Relaxed crystal structures

In2SiO5 (Pnnm), relaxed in r2SCANh:
{"group": "Pnnm", "cell": {"a": 8.464, "b": 8.587, "c": 6.247}, "sites": [["In", "4e", 0, 0, 0.2425], ["In", "4g", 0.1418, 0.3615, 0], ["Si", "4g", 0.2432, 0.7425, 0], ["O", "4g", 0.0953, 0.132, 0], ["O", "4g", 0.11, 0.6047, 0], ["O", "4g", 0.4104, 0.6423, 0], ["O", "8h", 0.2242, 0.8506, 0.2145]]}

In15IrSi8O40 (P2), relaxed in r2SCANh:
{"group": "P2", "cell": {"a": 8.56, "b": 12.469, "c": 8.422, "beta": 89.56}, "sites": [["Ir", "1a", 0, 0.121, 0], ["In", "1a", 0, 0.8779, 0], ["In", "1a", 0, 0.375, 0], ["In", "1a", 0, 0.6197, 0], ["In", "1d", 0.5, 0.1296, 0.5], ["In", "1d", 0.5, 0.8744, 0.5], ["In", "1d", 0.5, 0.3709, 0.5], ["In", "1d", 0.5, 0.6301, 0.5], ["In", "2e", 0.3583, 0.002, 0.1407], ["In", "2e", 0.3606, 0.4992, 0.1424], ["In", "2e", 0.1362, 0.2487, 0.6455], ["In", "2e", 0.1382, 0.7503, 0.642], ["Si", "2e", 0.7457, 0.001, 0.2379], ["Si", "2e", 0.7429, 0.4998, 0.2434], ["Si", "2e", 0.2426, 0.2485, 0.2552], ["Si", "2e", 0.2437, 0.7504, 0.2554], ["O", "2e", 0.1266, 0.0034, 0.0923], ["O", "2e", 0.1312, 0.4981, 0.0956], ["O", "2e", 0.3667, 0.2498, 0.5983], ["O", "2e", 0.3685, 0.7525, 0.596], ["O", "2e", 0.6046, -0.0001, 0.1092], ["O", "2e", 0.6046, 0.4995, 0.1107], ["O", "2e", 0.1052, 0.2474, 0.3908], ["O", "2e", 0.1051, 0.75, 0.3897], ["O", "2e", 0.6483, 0.0031, 0.409], ["O", "2e", 0.6431, 0.5006, 0.4123], ["O", "2e", 0.146, 0.2477, 0.0869], ["O", "2e", 0.1442, 0.7496, 0.0879], ["O", "2e", 0.8563, 0.1085, 0.2089], ["O", "2e", 0.8527, 0.893, 0.2232], ["O", "2e", 0.8517, 0.3928, 0.2247], ["O", "2e", 0.8506, 0.6076, 0.2239], ["O", "2e", 0.3526, 0.142, 0.2768], ["O", "2e", 0.3492, 0.8593, 0.2745], ["O", "2e", 0.3505, 0.356, 0.276], ["O", "2e", 0.3526, 0.6436, 0.2748]]}

In15SnSi7O36(PO4) (Pm), relaxed in r2SCANh:
{"group": "Pm", "cell": {"a": 8.646, "b": 12.587, "c": 8.43, "beta": 90.82}, "sites": [["In", "2c", 0.0196, 0.1212, -0.0113], ["In", "2c", 0, 0.3797, 0], ["In", "2c", 0.5028, 0.1304, 0.4949], ["In", "2c", 0.5054, 0.3715, 0.4991], ["Sn", "1a", 0.3694, 0, 0.1676], ["In", "1a", 0.6569, 0, 0.8563], ["In", "1b", 0.3654, 0.5, 0.1361], ["In", "1b", 0.6418, 0.5, 0.8549], ["In", "2c", 0.1499, 0.2519, 0.6429], ["In", "2c", 0.8649, 0.2543, 0.364], ["P", "1a", 0.7726, 0, 0.2537], ["Si", "1a", 0.2807, 0, 0.7618], ["Si", "1b", 0.7441, 0.5, 0.2425], ["Si", "1b", 0.2611, 0.5, 0.7536], ["Si", "2c", 0.2386, 0.2619, 0.2637], ["Si", "2c", 0.7648, 0.2481, 0.7445], ["O", "1a", 0.1465, 0, 0.091], ["O", "1a", 0.8908, 0, 0.8886], ["O", "1b", 0.1348, 0.5, 0.0927], ["O", "1b", 0.8704, 0.5, 0.9015], ["O", "2c", 0.3786, 0.2524, 0.6015], ["O", "2c", 0.6362, 0.2495, 0.401], ["O", "1a", 0.6656, 0, 0.1098], ["O", "1a", 0.4172, 0, 0.8976], ["O", "1b", 0.6078, 0.5, 0.1069], ["O", "1b", 0.4007, 0.5, 0.8868], ["O", "2c", 0.1028, 0.2738, 0.395], ["O", "2c", 0.9045, 0.2456, 0.6155], ["O", "1a", 0.6739, 0, 0.4077], ["O", "1a", 0.3787, 0, 0.593], ["O", "1b", 0.6467, 0.5, 0.4106], ["O", "1b", 0.363, 0.5, 0.5885], ["O", "2c", 0.1413, 0.2538, 0.0933], ["O", "2c", 0.8635, 0.2469, 0.915], ["O", "2c", 0.8765, 0.1008, 0.2481], ["O", "2c", 0.172, 0.1072, 0.7756], ["O", "2c", 0.8506, 0.3934, 0.2232], ["O", "2c", 0.1535, 0.3939, 0.7748], ["O", "2c", 0.3343, 0.1547, 0.2975], ["O", "2c", 0.657, 0.1423, 0.7221], ["O", "2c", 0.3553, 0.3638, 0.2764], ["O", "2c", 0.6604, 0.3562, 0.723]]}

In15GeIrSi7O40 (P1), relaxed in r2SCANh:
{"group": "P1", "cell": {"a": 8.58, "b": 12.49, "c": 8.443, "alpha": 89.99, "beta": 89.54, "gamma": 90.02}, "sites": [["Ir", "1a", 0.0002, 0.1206, -0.0003], ["In", "1a", 0.0002, 0.8782, -0.0003], ["In", "1a", 0.0012, 0.3736, -0.0017], ["In", "1a", 0.0013, 0.6209, -0.0023], ["In", "1a", 0.4998, 0.1296, 0.4993], ["In", "1a", 0.4996, 0.8744, 0.4992], ["In", "1a", 0.4972, 0.3704, 0.5017], ["In", "1a", 0.4972, 0.6306, 0.5017], ["In", "1a", 0.3582, 0.0021, 0.1397], ["In", "1a", 0.6418, 0.0019, 0.8587], ["In", "1a", 0.3568, 0.4991, 0.1433], ["In", "1a", 0.6368, 0.4991, 0.8558], ["In", "1a", 0.1361, 0.2477, 0.6455], ["In", "1a", 0.8642, 0.2442, 0.3572], ["In", "1a", 0.138, 0.7512, 0.6416], ["In", "1a", 0.8621, 0.7545, 0.3605], ["Si", "1a", 0.7443, 0.0011, 0.2363], ["Si", "1a", 0.2549, 0.001, 0.7619], ["Ge", "1a", 0.748, 0.4996, 0.2434], ["Si", "1a", 0.2544, 0.4998, 0.7558], ["Si", "1a", 0.2422, 0.2471, 0.2556], ["Si", "1a", 0.7573, 0.2479, 0.7449], ["Si", "1a", 0.2433, 0.7517, 0.2555], ["Si", "1a", 0.7563, 0.7509, 0.7446], ["O", "1a", 0.1267, 0.0033, 0.0924], ["O", "1a", 0.8732, 0.0033, 0.9077], ["O", "1a", 0.1305, 0.4981, 0.0915], ["O", "1a", 0.8635, 0.498, 0.9154], ["O", "1a", 0.3665, 0.2489, 0.6], ["O", "1a", 0.6332, 0.2505, 0.4031], ["O", "1a", 0.3682, 0.7534, 0.5975], ["O", "1a", 0.6313, 0.7521, 0.4054], ["O", "1a", 0.604, 0, 0.1079], ["O", "1a", 0.3955, -0.0002, 0.8903], ["O", "1a", 0.5967, 0.4992, 0.1067], ["O", "1a", 0.3924, 0.4996, 0.8875], ["O", "1a", 0.106, 0.2423, 0.3918], ["O", "1a", 0.8949, 0.2467, 0.6099], ["O", "1a", 0.1058, 0.7547, 0.3903], ["O", "1a", 0.895, 0.7507, 0.6107], ["O", "1a", 0.6476, 0.0032, 0.4074], ["O", "1a", 0.3523, 0.0031, 0.5911], ["O", "1a", 0.6396, 0.5007, 0.4228], ["O", "1a", 0.3531, 0.5006, 0.587], ["O", "1a", 0.1469, 0.2465, 0.0871], ["O", "1a", 0.8545, 0.2467, 0.9121], ["O", "1a", 0.1453, 0.7507, 0.0878], ["O", "1a", 0.8567, 0.7505, 0.9109], ["O", "1a", 0.8554, 0.1079, 0.2075], ["O", "1a", 0.1441, 0.1082, 0.7913], ["O", "1a", 0.8515, 0.8938, 0.2217], ["O", "1a", 0.1476, 0.8934, 0.7768], ["O", "1a", 0.8634, 0.3852, 0.2241], ["O", "1a", 0.1451, 0.3929, 0.7735], ["O", "1a", 0.8616, 0.6152, 0.2226], ["O", "1a", 0.1463, 0.6075, 0.774], ["O", "1a", 0.3544, 0.1417, 0.276], ["O", "1a", 0.6477, 0.1415, 0.7224], ["O", "1a", 0.351, 0.8596, 0.2736], ["O", "1a", 0.6511, 0.8597, 0.7248], ["O", "1a", 0.3472, 0.3557, 0.278], ["O", "1a", 0.6496, 0.3554, 0.7251], ["O", "1a", 0.3495, 0.6439, 0.2766], ["O", "1a", 0.6475, 0.6442, 0.7263]]}

CuIn15WSi7O40 (Pm), relaxed in r2SCANh:
{"group": "Pm", "cell": {"a": 8.675, "b": 12.569, "c": 8.416, "beta": 89.77}, "sites": [["In", "2c", -0.0005, 0.1239, 0.0161], ["In", "2c", 0.002, 0.3797, 0.004], ["In", "2c", 0.4998, 0.1269, 0.4898], ["In", "2c", 0.5062, 0.3698, 0.5036], ["Cu", "1a", 0.3267, 0, 0.232], ["In", "1a", 0.6662, 0, 0.8654], ["In", "1b", 0.3648, 0.5, 0.1441], ["In", "1b", 0.6448, 0.5, 0.8607], ["In", "2c", 0.144, 0.2627, 0.6364], ["In", "2c", 0.8642, 0.2531, 0.365], ["Si", "1a", 0.7588, 0, 0.2533], ["W", "1a", 0.2552, 0, 0.8011], ["Si", "1b", 0.7441, 0.5, 0.2464], ["Si", "1b", 0.2661, 0.5, 0.7612], ["Si", "2c", 0.2446, 0.254, 0.2587], ["Si", "2c", 0.7613, 0.2495, 0.7488], ["O", "1a", 0.1676, 0, 0.0268], ["O", "1a", 0.897, 0, 0.8951], ["O", "1b", 0.1359, 0.5, 0.0972], ["O", "1b", 0.873, 0.5, 0.9049], ["O", "2c", 0.3735, 0.2486, 0.5964], ["O", "2c", 0.6358, 0.2489, 0.4042], ["O", "1a", 0.6427, 0, 0.1099], ["O", "1a", 0.4299, 0, 0.9008], ["O", "1b", 0.6083, 0.5, 0.1129], ["O", "1b", 0.4028, 0.5, 0.893], ["O", "2c", 0.1054, 0.2644, 0.3905], ["O", "2c", 0.9003, 0.254, 0.616], ["O", "1a", 0.6566, 0, 0.4205], ["O", "1a", 0.3571, 0, 0.6019], ["O", "1b", 0.6455, 0.5, 0.4154], ["O", "1b", 0.3636, 0.5, 0.5918], ["O", "2c", 0.1427, 0.2516, 0.092], ["O", "2c", 0.8589, 0.2502, 0.9185], ["O", "2c", 0.877, 0.1048, 0.2427], ["O", "2c", 0.1526, 0.1257, 0.7802], ["O", "2c", 0.8518, 0.3937, 0.2274], ["O", "2c", 0.1567, 0.3951, 0.7814], ["O", "2c", 0.3422, 0.1464, 0.2834], ["O", "2c", 0.6582, 0.142, 0.7272], ["O", "2c", 0.3566, 0.3583, 0.2759], ["O", "2c", 0.6534, 0.3563, 0.7288]]}

CuIn15Si7O36(SO4) (Pm), relaxed in r2SCANh:
{"group": "Pm", "cell": {"a": 8.564, "b": 12.554, "c": 8.486, "beta": 90.84}, "sites": [["In", "2c", -0.0011, 0.1195, 0.0395], ["In", "2c", -0.0005, 0.3784, 0.0161], ["In", "2c", 0.4977, 0.1317, 0.5005], ["In", "2c", 0.5018, 0.3722, 0.5204], ["Cu", "1a", 0.3601, 0, 0.1711], ["In", "1a", 0.6461, 0, 0.8755], ["In", "1b", 0.3639, 0.5, 0.1598], ["In", "1b", 0.6394, 0.5, 0.8744], ["In", "2c", 0.1406, 0.2574, 0.6499], ["In", "2c", 0.8606, 0.2514, 0.3742], ["Si", "1a", 0.7294, 0, 0.2545], ["S", "1a", 0.2602, 0, 0.7538], ["Si", "1b", 0.7442, 0.5, 0.2613], ["Si", "1b", 0.2585, 0.5, 0.7739], ["Si", "2c", 0.2457, 0.2513, 0.2724], ["Si", "2c", 0.7597, 0.2463, 0.7602], ["O", "1a", 0.1461, 0, 0.1069], ["O", "1a", 0.8787, 0, 0.9216], ["O", "1b", 0.1344, 0.5, 0.107], ["O", "1b", 0.8697, 0.5, 0.9182], ["O", "2c", 0.371, 0.248, 0.6156], ["O", "2c", 0.6334, 0.2539, 0.4217], ["O", "1a", 0.5943, 0, 0.1176], ["O", "1a", 0.3862, 0, 0.8712], ["O", "1b", 0.6066, 0.5, 0.1262], ["O", "1b", 0.3973, 0.5, 0.9071], ["O", "2c", 0.1039, 0.254, 0.402], ["O", "2c", 0.8985, 0.2449, 0.6279], ["O", "1a", 0.6334, 0, 0.4232], ["O", "1a", 0.3348, 0, 0.5937], ["O", "1b", 0.6454, 0.5, 0.428], ["O", "1b", 0.3583, 0.5, 0.6077], ["O", "2c", 0.1449, 0.2513, 0.1039], ["O", "2c", 0.8617, 0.2458, 0.9278], ["O", "2c", 0.8423, 0.1062, 0.2438], ["O", "2c", 0.1612, 0.0955, 0.7682], ["O", "2c", 0.8527, 0.3934, 0.2406], ["O", "2c", 0.1496, 0.3936, 0.7906], ["O", "2c", 0.3498, 0.1453, 0.2944], ["O", "2c", 0.6498, 0.1399, 0.7375], ["O", "2c", 0.351, 0.3596, 0.2961], ["O", "2c", 0.6541, 0.355, 0.7419]]}
